Relaxed structures: Cmc21 Si2N2O(110) on I4/mmm Ba4Sb2O(101)

4 cells of Si2N2O(110) on 2 of Ba4Sb2O(101), with [1-10] along [010]; the film is strained by +0.7% and −2.2% in the plane and +0.1% along its normal. The learned potential PET-MAD placed the film on the substrate, for up to three pairs of terminations. DFT then relaxed up to 6 Å on each side of the interface, with the rest of the substrate held and the rest of the film rigid, and the same atoms of each slab alone.

The interface (40 Ba, 64 N, 42 O, 20 Sb and 64 Si atoms), relaxed in r2SCAN+rVV10:
230
Lattice="5.2513 0 0 0 18.9721 0 0 0 56" pbc="T T F"
Ba 2.621 0.869 6.886
Ba 5.246 10.355 6.886
Sb 2.624 3.951 7.802
Sb 5.249 13.438 7.802
Ba 5.248 6.231 7.919
Ba 2.622 15.717 7.919
Sb 2.619 8.864 8.61
Sb 5.244 18.35 8.61
Ba 5.248 2.645 9.912
Ba 2.622 12.131 9.912
O 5.248 6.107 10.522
O 2.623 15.593 10.522
Ba 2.623 5.836 10.634
Ba 5.249 15.322 10.634
Ba 5.25 8.694 11.391
Ba 2.624 18.18 11.391
Sb 2.626 2.677 12.444
Sb 0 12.163 12.444
Ba 0 5.087 13.138
Ba 2.626 14.573 13.138
Sb 2.626 7.497 13.832
Sb 0 16.984 13.832
Ba 0 1.374 14.8
Ba 2.626 10.86 14.8
O 0 4.361 15.661
Ba 2.626 4.361 15.661
Ba 0 13.846 15.661
O 2.626 13.846 15.661
Ba 0 7.347 16.521
Ba 2.626 16.833 16.521
Sb 2.626 1.223 17.489
Sb 0 10.71 17.489
Ba 0 3.634 18.184
Ba 2.626 13.12 18.184
Sb 2.626 6.044 18.878
Sb 0 15.53 18.878
Ba 2.626 9.406 19.847
Ba 0 18.892 19.847
O 0 2.907 20.707
Ba 2.626 2.907 20.707
Ba 0 12.393 20.707
O 2.626 12.393 20.707
Ba 0 5.894 21.567
Ba 2.626 15.38 21.567
Sb 0 9.256 22.536
Sb 2.626 18.742 22.536
Ba 0 2.18 23.23
Ba 2.626 11.666 23.23
Sb 2.626 4.59 23.924
Sb 0 14.077 23.924
Ba 2.626 7.953 24.893
Ba 0 17.439 24.893
O 0 1.454 25.753
Ba 2.626 1.454 25.753
Ba 0 10.939 25.753
O 2.626 10.939 25.753
Ba 5.23 4.476 26.49
Ba 2.646 13.99 26.465
Sb 4.946 7.783 27.292
Sb 3.014 17.267 27.379
Ba 0.513 0.133 28.351
Ba 2.172 9.52 28.487
Sb 1.501 3.528 29.397
Sb 1.376 12.974 29.406
O 1.375 8.274 30.533
O 0.896 17.865 30.497
Ba 4.54 6.465 30.58
Ba 4.262 15.913 30.609
Ba 4.043 1.698 31.076
Ba 4.223 11.176 31.08
Si 1.339 4.104 31.918
Si 1.317 13.592 31.906
N 1.566 5.742 32.021
Si 1.284 8.834 32.031
N 1.562 15.231 31.962
Si 1.111 18.347 32.017
N 1.423 1.013 32.1
N 1.518 10.483 32.082
O 5.014 3.728 32.508
O 4.922 8.497 32.496
O 5.009 13.235 32.531
O 4.821 17.963 32.581
N 2.43 3.308 33.042
N 2.426 12.804 33.031
N 2.256 17.575 33.1
N 2.345 8.085 33.179
Si 2.028 15.896 33.417
Si 2.003 1.692 33.505
Si 2.091 6.403 33.455
Si 2.066 11.175 33.492
Si 3.849 4.069 33.656
Si 3.806 8.786 33.695
Si 3.828 13.567 33.663
Si 3.69 18.272 33.719
N 3.66 5.744 33.924
N 3.641 10.486 33.942
N 3.597 15.239 33.922
N 3.562 0.995 33.971
O 1.033 6.19 34.703
O 1.024 11.038 34.744
O 0.964 15.687 34.656
O 0.972 1.545 34.757
Si 4.651 1.704 35.133
Si 4.731 6.435 35.11
Si 4.702 11.201 35.126
Si 4.673 15.93 35.102
N 4.258 3.367 35.166
N 4.323 8.101 35.174
N 4.266 12.857 35.164
N 4.232 17.58 35.186
N 4.423 0.986 36.67
Si 4.064 4.074 36.721
N 4.449 5.732 36.656
Si 4.069 8.808 36.721
N 4.44 10.475 36.659
Si 4.065 13.559 36.722
N 4.444 15.218 36.655
Si 4.061 18.294 36.732
O 2.552 3.796 37.244
O 2.552 8.539 37.244
O 2.552 13.282 37.244
O 2.552 18.025 37.244
N 5.178 3.355 37.83
N 5.178 8.098 37.83
N 5.178 12.841 37.83
N 5.178 17.584 37.83
Si 4.949 1.693 38.147
Si 4.949 6.436 38.147
Si 4.949 11.179 38.147
Si 4.949 15.922 38.147
Si 1.4 4.068 38.356
Si 1.4 8.811 38.356
Si 1.4 13.554 38.356
Si 1.4 18.297 38.356
N 1.171 0.985 38.675
N 1.171 5.728 38.675
N 1.171 10.471 38.675
N 1.171 15.214 38.675
O 3.802 1.42 39.266
O 3.802 6.163 39.266
O 3.802 10.906 39.266
O 3.802 15.649 39.266
Si 2.286 1.696 39.782
N 1.901 3.356 39.843
Si 2.286 6.439 39.782
N 1.901 8.099 39.843
Si 2.286 11.182 39.782
N 1.901 12.842 39.843
Si 2.286 15.925 39.782
N 1.901 17.585 39.843
N 2.099 0.984 41.332
N 2.099 5.727 41.332
N 2.099 10.47 41.332
N 2.099 15.213 41.332
Si 1.721 4.066 41.394
Si 1.721 8.809 41.394
Si 1.721 13.551 41.394
Si 1.721 18.294 41.394
O 0.207 3.796 41.917
O 0.207 8.539 41.917
O 0.207 13.282 41.917
O 0.207 18.025 41.917
N 2.833 3.355 42.502
N 2.833 8.098 42.502
N 2.833 12.841 42.502
N 2.833 17.584 42.502
Si 2.604 1.693 42.819
Si 2.604 6.436 42.819
Si 2.604 11.179 42.819
Si 2.604 15.922 42.819
Si 4.306 4.068 43.028
Si 4.306 8.811 43.028
Si 4.306 13.554 43.028
Si 4.306 18.297 43.028
N 4.077 0.985 43.347
N 4.077 5.728 43.347
N 4.077 10.471 43.347
N 4.077 15.214 43.347
O 1.457 1.42 43.938
O 1.457 6.163 43.938
O 1.457 10.906 43.938
O 1.457 15.649 43.938
Si 5.193 1.699 44.449
Si 5.193 6.442 44.449
Si 5.193 11.185 44.449
Si 5.193 15.929 44.449
N 4.822 3.361 44.51
N 4.822 8.104 44.51
N 4.822 12.847 44.51
N 4.822 17.59 44.51
N 4.99 0.992 46.001
N 4.99 5.735 46.001
N 4.99 10.478 46.001
N 4.99 15.221 46.001
Si 4.603 4.068 46.059
Si 4.603 8.811 46.059
Si 4.603 13.554 46.059
Si 4.603 18.297 46.059
O 3.062 3.806 46.508
O 3.062 8.549 46.508
O 3.062 13.292 46.508
O 3.062 18.035 46.508
N 0.459 3.364 47.188
N 0.459 8.107 47.188
N 0.459 12.851 47.188
N 0.459 17.593 47.188
Si 0.276 1.695 47.472
Si 0.276 6.438 47.472
Si 0.276 11.181 47.472
Si 0.276 15.924 47.472
Si 1.973 4.039 47.737
Si 1.973 8.782 47.737
Si 1.973 13.525 47.737
Si 1.973 18.268 47.737
N 1.755 0.981 47.96
N 1.755 5.724 47.96
N 1.755 10.467 47.96
N 1.755 15.21 47.96
O 4.406 1.293 48.62
O 4.406 6.036 48.62
O 4.406 10.779 48.62
O 4.406 15.522 48.62
Si 2.927 1.888 48.734
Si 2.927 6.631 48.734
Si 2.927 11.374 48.734
Si 2.927 16.117 48.734
N 2.557 3.387 49.16
N 2.557 8.13 49.16
N 2.557 12.873 49.16
N 2.557 17.616 49.16

The strained slab of Cmc21 Si2N2O(110) alone (64 N, 32 O and 64 Si atoms), relaxed in r2SCAN+rVV10:
160
Lattice="5.2513 0 0 0 18.9721 0 0 0 30.24" pbc="T T F"
N 1.469 1.002 6.546
N 1.469 5.744 6.546
N 1.469 10.488 6.546
N 1.469 15.231 6.546
Si 1.103 4.243 6.958
Si 1.103 8.986 6.958
Si 1.103 13.729 6.958
Si 1.102 18.472 6.958
O 4.875 3.652 7.08
O 4.875 8.395 7.08
O 4.875 13.138 7.08
O 4.875 17.881 7.08
N 2.281 3.339 7.728
N 2.281 8.082 7.728
N 2.281 12.825 7.728
N 2.281 17.568 7.728
Si 2.057 1.654 7.965
Si 2.057 6.397 7.965
Si 2.057 11.14 7.965
Si 2.057 15.883 7.965
Si 3.756 4.054 8.231
Si 3.756 8.797 8.231
Si 3.756 13.54 8.231
Si 3.756 18.283 8.231
N 3.577 0.98 8.511
N 3.577 5.723 8.511
N 3.577 10.466 8.511
N 3.577 15.209 8.51
O 0.975 1.439 9.202
O 0.975 6.182 9.202
O 0.975 10.925 9.202
O 0.975 15.668 9.202
Si 4.681 1.685 9.645
Si 4.682 6.429 9.645
Si 4.682 11.172 9.645
Si 4.681 15.915 9.645
N 4.285 3.352 9.703
N 4.285 8.095 9.703
N 4.285 12.839 9.703
N 4.285 17.582 9.703
N 4.462 0.979 11.196
N 4.462 5.722 11.196
N 4.462 10.465 11.196
N 4.462 15.208 11.196
Si 4.088 4.061 11.26
Si 4.088 8.804 11.26
Si 4.088 13.547 11.26
Si 4.088 18.29 11.26
O 2.575 3.786 11.778
O 2.575 8.529 11.778
O 2.575 13.272 11.778
O 2.575 18.015 11.778
N 5.201 3.345 12.364
N 5.201 8.088 12.364
N 5.201 12.831 12.364
N 5.201 17.574 12.364
Si 4.972 1.684 12.681
Si 4.972 6.427 12.681
Si 4.972 11.17 12.681
Si 4.972 15.913 12.681
Si 1.423 4.059 12.89
Si 1.423 8.802 12.89
Si 1.423 13.545 12.89
Si 1.423 18.288 12.89
N 1.194 0.976 13.209
N 1.194 5.718 13.209
N 1.194 10.461 13.209
N 1.194 15.204 13.209
O 3.825 1.41 13.8
O 3.825 6.153 13.8
O 3.825 10.896 13.8
O 3.825 15.639 13.8
Si 2.309 1.686 14.315
Si 2.309 6.429 14.315
Si 2.309 11.172 14.315
Si 2.309 15.915 14.315
N 1.924 3.346 14.377
N 1.924 8.089 14.377
N 1.924 12.832 14.377
N 1.924 17.575 14.377
N 2.122 0.975 15.866
Si 1.744 4.056 15.928
N 2.122 5.718 15.866
Si 1.744 8.799 15.928
N 2.122 10.461 15.866
Si 1.744 13.542 15.928
N 2.122 15.204 15.866
Si 1.744 18.285 15.928
O 0.23 3.786 16.45
O 0.23 8.529 16.45
O 0.23 13.272 16.45
O 0.23 18.015 16.45
N 2.856 3.345 17.036
N 2.856 8.088 17.036
N 2.856 12.831 17.036
N 2.856 17.574 17.036
Si 2.627 1.684 17.353
Si 2.627 6.427 17.353
Si 2.627 11.17 17.353
Si 2.627 15.913 17.353
Si 4.329 4.059 17.562
Si 4.329 8.802 17.562
Si 4.329 13.545 17.562
Si 4.329 18.288 17.562
N 4.1 0.976 17.881
N 4.1 5.718 17.881
N 4.1 10.461 17.881
N 4.1 15.204 17.881
O 1.48 1.41 18.472
O 1.48 6.153 18.472
O 1.48 10.896 18.472
O 1.48 15.639 18.472
Si 5.216 1.69 18.982
N 4.846 3.351 19.044
Si 5.216 6.433 18.982
N 4.846 8.094 19.044
Si 5.216 11.176 18.982
N 4.846 12.837 19.044
Si 5.216 15.919 18.982
N 4.846 17.58 19.044
N 5.013 0.982 20.535
N 5.013 5.725 20.535
N 5.013 10.468 20.535
N 5.013 15.211 20.535
Si 4.626 4.059 20.593
Si 4.626 8.802 20.593
Si 4.626 13.545 20.593
Si 4.626 18.288 20.593
O 3.085 3.797 21.042
O 3.085 8.54 21.042
O 3.085 13.283 21.042
O 3.085 18.026 21.042
N 0.482 3.355 21.721
N 0.482 8.098 21.721
N 0.482 12.841 21.721
N 0.482 17.584 21.721
Si 0.299 1.685 22.006
Si 0.299 6.429 22.006
Si 0.299 11.172 22.006
Si 0.299 15.915 22.006
Si 1.996 4.03 22.27
Si 1.996 8.773 22.27
Si 1.996 13.516 22.27
Si 1.996 18.259 22.27
N 1.778 0.972 22.494
N 1.778 5.715 22.494
N 1.778 10.457 22.494
N 1.778 15.201 22.494
O 4.429 1.284 23.154
O 4.429 6.027 23.154
O 4.429 10.77 23.154
O 4.429 15.513 23.154
Si 2.95 1.879 23.268
Si 2.95 6.622 23.268
Si 2.95 11.365 23.268
Si 2.95 16.108 23.268
N 2.58 3.378 23.694
N 2.58 8.121 23.694
N 2.58 12.864 23.694
N 2.58 17.607 23.694

The interface (40 Ba, 64 N, 42 O, 20 Sb and 64 Si atoms), relaxed in r2SCAN+rVV10:
230
Lattice="5.2513 0 0 0 18.9721 0 0 0 56" pbc="T T F"
Ba 2.62 7.097 6.763
Ba 5.246 16.583 6.763
O 5.246 7.791 7.004
O 2.62 17.277 7.004
Ba 2.62 0.591 7.934
Ba 5.245 10.077 7.934
Sb 2.629 4.114 8.66
Sb 0.004 13.6 8.66
Ba 0.001 6.334 9.191
Ba 2.626 15.82 9.191
Sb 2.62 8.915 9.934
Sb 5.245 18.401 9.934
Ba 0.002 2.838 10.947
Ba 2.627 12.324 10.947
O 0 5.814 11.787
Ba 2.626 5.814 11.787
Ba 0 15.3 11.787
O 2.626 15.3 11.787
Ba 0 8.801 12.647
Ba 2.626 18.287 12.647
Sb 2.626 2.677 13.616
Sb 0 12.163 13.616
Ba 0 5.087 14.31
Ba 2.626 14.573 14.31
Sb 2.626 7.497 15.005
Sb 0 16.984 15.005
Ba 0 1.374 15.973
Ba 2.626 10.86 15.973
O 0 4.361 16.833
Ba 2.626 4.361 16.833
Ba 0 13.846 16.833
O 2.626 13.846 16.833
Ba 0 7.347 17.694
Ba 2.626 16.833 17.694
Sb 2.626 1.223 18.662
Sb 0 10.71 18.662
Ba 0 3.634 19.356
Ba 2.626 13.12 19.356
Sb 2.626 6.044 20.051
Sb 0 15.53 20.051
Ba 2.626 9.406 21.019
Ba 0 18.892 21.019
O 0 2.907 21.88
Ba 2.626 2.907 21.88
Ba 0 12.393 21.88
O 2.626 12.393 21.88
Ba 0 5.894 22.74
Ba 2.626 15.38 22.74
Sb 0 9.256 23.708
Sb 2.626 18.742 23.708
Ba 0 2.18 24.402
Ba 2.626 11.666 24.402
Sb 2.626 4.59 25.097
Sb 0 14.077 25.097
Ba 2.625 8.207 26.033
Ba 5.246 17.673 25.95
O 0.15 1.028 26.513
O 2.613 10.523 26.659
Ba 5.244 5.233 27.241
Ba 5.243 10.78 27.154
Ba 2.576 1.431 27.301
Ba 2.633 14.393 27.57
Sb 5.187 7.94 29.407
Sb 5.122 17.381 29.472
Sb 5.189 2.999 29.588
Sb 5.218 12.954 29.638
Ba 2.619 10.131 30.805
Ba 2.618 5.271 30.904
Ba 2.586 0.517 31.037
Ba 2.635 14.883 31.134
Si 5.018 7.505 31.996
Si 5.028 16.997 32.039
Si 4.989 2.743 32.089
N 5.238 5.863 32.127
N 5.243 10.634 32.129
Si 5.019 12.283 32.07
N 5.17 1.099 32.247
N 5.221 15.359 32.238
O 3.443 7.912 32.522
O 3.409 3.174 32.586
O 3.432 12.654 32.595
O 3.448 17.387 32.599
N 0.866 8.295 33.116
N 0.833 3.544 33.205
N 0.849 13.037 33.231
N 0.879 17.777 33.176
Si 0.547 9.944 33.536
Si 0.541 0.441 33.629
Si 0.538 5.211 33.556
Si 0.544 14.688 33.636
Si 2.311 7.58 33.71
Si 2.285 2.837 33.767
Si 2.299 12.311 33.767
Si 2.311 17.061 33.775
N 2.133 1.141 34.025
N 2.128 5.888 33.981
N 2.125 10.621 33.999
N 2.144 15.368 34.028
O 4.756 5.407 34.812
O 4.763 10.1 34.801
O 4.787 0.593 34.911
O 4.782 14.863 34.907
Si 3.197 0.442 35.222
Si 3.188 5.197 35.19
N 2.761 8.261 35.224
Si 3.193 9.921 35.187
Si 3.201 14.664 35.227
N 2.771 3.534 35.252
N 2.779 13.006 35.257
N 2.764 17.757 35.263
N 2.913 1.163 36.747
N 2.921 5.903 36.734
N 2.927 10.637 36.731
N 2.908 15.386 36.75
Si 2.55 2.826 36.805
Si 2.55 7.566 36.792
Si 2.552 12.299 36.806
Si 2.549 17.048 36.812
O 1.037 3.095 37.323
O 1.037 7.838 37.323
O 1.037 12.581 37.323
O 1.037 17.324 37.323
N 3.664 3.536 37.909
N 3.664 8.279 37.909
N 3.664 13.022 37.909
N 3.664 17.765 37.909
Si 3.435 0.455 38.226
Si 3.435 5.198 38.226
Si 3.435 9.941 38.226
Si 3.435 14.684 38.226
Si 5.137 2.823 38.435
Si 5.137 7.566 38.435
Si 5.137 12.309 38.435
Si 5.137 17.052 38.435
N 4.907 1.163 38.753
N 4.907 5.906 38.753
N 4.907 10.649 38.753
N 4.907 15.392 38.753
O 2.288 0.728 39.344
O 2.288 5.471 39.344
O 2.288 10.214 39.344
O 2.288 14.957 39.344
Si 0.771 0.452 39.86
N 0.386 3.535 39.922
Si 0.771 5.195 39.86
N 0.386 8.278 39.922
Si 0.771 9.938 39.86
N 0.386 13.021 39.922
Si 0.771 14.681 39.86
N 0.386 17.764 39.922
N 0.585 1.164 41.411
N 0.585 5.907 41.411
N 0.585 10.65 41.411
N 0.585 15.393 41.411
Si 0.206 2.825 41.472
Si 0.206 7.569 41.472
Si 0.206 12.312 41.472
Si 0.206 17.055 41.472
O 3.944 3.095 41.995
O 3.944 7.838 41.995
O 3.944 12.581 41.995
O 3.944 17.324 41.995
N 1.319 3.536 42.581
N 1.319 8.279 42.581
N 1.319 13.022 42.581
N 1.319 17.765 42.581
Si 1.09 0.455 42.898
Si 1.09 5.198 42.898
Si 1.09 9.941 42.898
Si 1.09 14.684 42.898
Si 2.792 2.823 43.107
Si 2.792 7.566 43.107
Si 2.792 12.309 43.107
Si 2.792 17.052 43.107
N 2.563 1.163 43.425
N 2.563 5.906 43.425
N 2.563 10.649 43.425
N 2.563 15.392 43.425
O 5.194 0.728 44.017
O 5.194 5.471 44.017
O 5.194 10.214 44.017
O 5.194 14.957 44.017
Si 3.678 0.448 44.527
Si 3.678 5.191 44.527
Si 3.678 9.934 44.527
Si 3.678 14.678 44.527
N 3.308 3.53 44.589
N 3.308 8.273 44.589
N 3.308 13.016 44.589
N 3.308 17.759 44.589
N 3.475 1.156 46.08
Si 3.088 2.823 46.138
N 3.475 5.899 46.08
Si 3.088 7.566 46.138
N 3.475 10.642 46.08
Si 3.088 12.309 46.138
N 3.475 15.385 46.08
Si 3.088 17.052 46.138
O 1.547 3.085 46.587
O 1.547 7.828 46.587
O 1.547 12.571 46.587
O 1.547 17.314 46.587
N 4.196 3.526 47.266
N 4.196 8.27 47.266
N 4.196 13.013 47.266
N 4.196 17.756 47.266
Si 4.013 0.453 47.55
Si 4.013 5.196 47.55
Si 4.013 9.939 47.55
Si 4.013 14.682 47.55
Si 0.458 2.852 47.815
Si 0.458 7.595 47.815
Si 0.458 12.338 47.815
Si 0.458 17.081 47.815
N 0.241 1.167 48.039
N 0.241 5.91 48.039
N 0.241 10.653 48.039
N 0.241 15.396 48.039
O 2.891 0.855 48.699
O 2.891 5.598 48.699
O 2.891 10.341 48.699
O 2.891 15.084 48.699
Si 1.413 0.26 48.813
Si 1.413 5.003 48.813
Si 1.413 9.746 48.813
Si 1.413 14.489 48.813
N 1.042 3.504 49.239
N 1.042 8.247 49.239
N 1.042 12.99 49.239
N 1.042 17.733 49.239
